Computed properties of Pd3B2 (Imma)

This crystal was built from Ir3B2 (Imma; itself a constructed crystal) by replacing Ir by Pd.

Method
The geometry is from PBEsol (VASP, 520 eV cutoff) under symmetry constraints. Values from the machine-learned potential MACE-MPA-0 follow a separate relaxation.

Computing times, on virtual CPUs of a shared Intel Xeon server
Method | k-points | One run
PBEsol (VASP) | 11×11×11 | 2.4 min on 6 CPUs
r2SCAN (VASP) | 11×11×11 | 8.1 min on 8 CPUs
MACE-MPA-0 | n/a | under 1 s on 1 CPU
One run is the wall time to compute the 10-atom cell from scratch, at fixed geometry with those k-points, plus any analysis of its bands, orbitals and charges, which differs between methods.

A machine-learned potential finds that this structure, once disturbed, distorts and gains at least 72 meV per atom. The density of states is a broadened average over interpolated bands, and can be 20% or more from the value at the Fermi level itself.

Structure
The crystal is orthorhombic (Imma). Its primitive cell in POSCAR format:
Pd3B2
1.0
0 0 2.9247
0 5.7448 0
-7.1616 -2.8724 -1.4623
B Pd
4 6
Direct
0.5634 0.3134 0.1268
0.4366 0.6866 0.8732
0.1252 0.8752 0.2505
0.8748 0.1248 0.7495
0 0.5 0
0 0 0
0.668 0.1679 0.3359
0.332 0.8321 0.6641
0.668 0.668 0.3359
0.332 0.332 0.6641

Properties
Property | PBEsol | MACE-MPA-0
Formation energy (eV/atom) | −0.018 | 0.014
Volume per atom (Å³) | 12.03 | 12.53
Density of states at E_F (states/eV per atom) | 0.29 | n/a

It has no band gap in PBEsol.

Stability
At 0 K, MACE-MPA-0 finds it unstable against strain.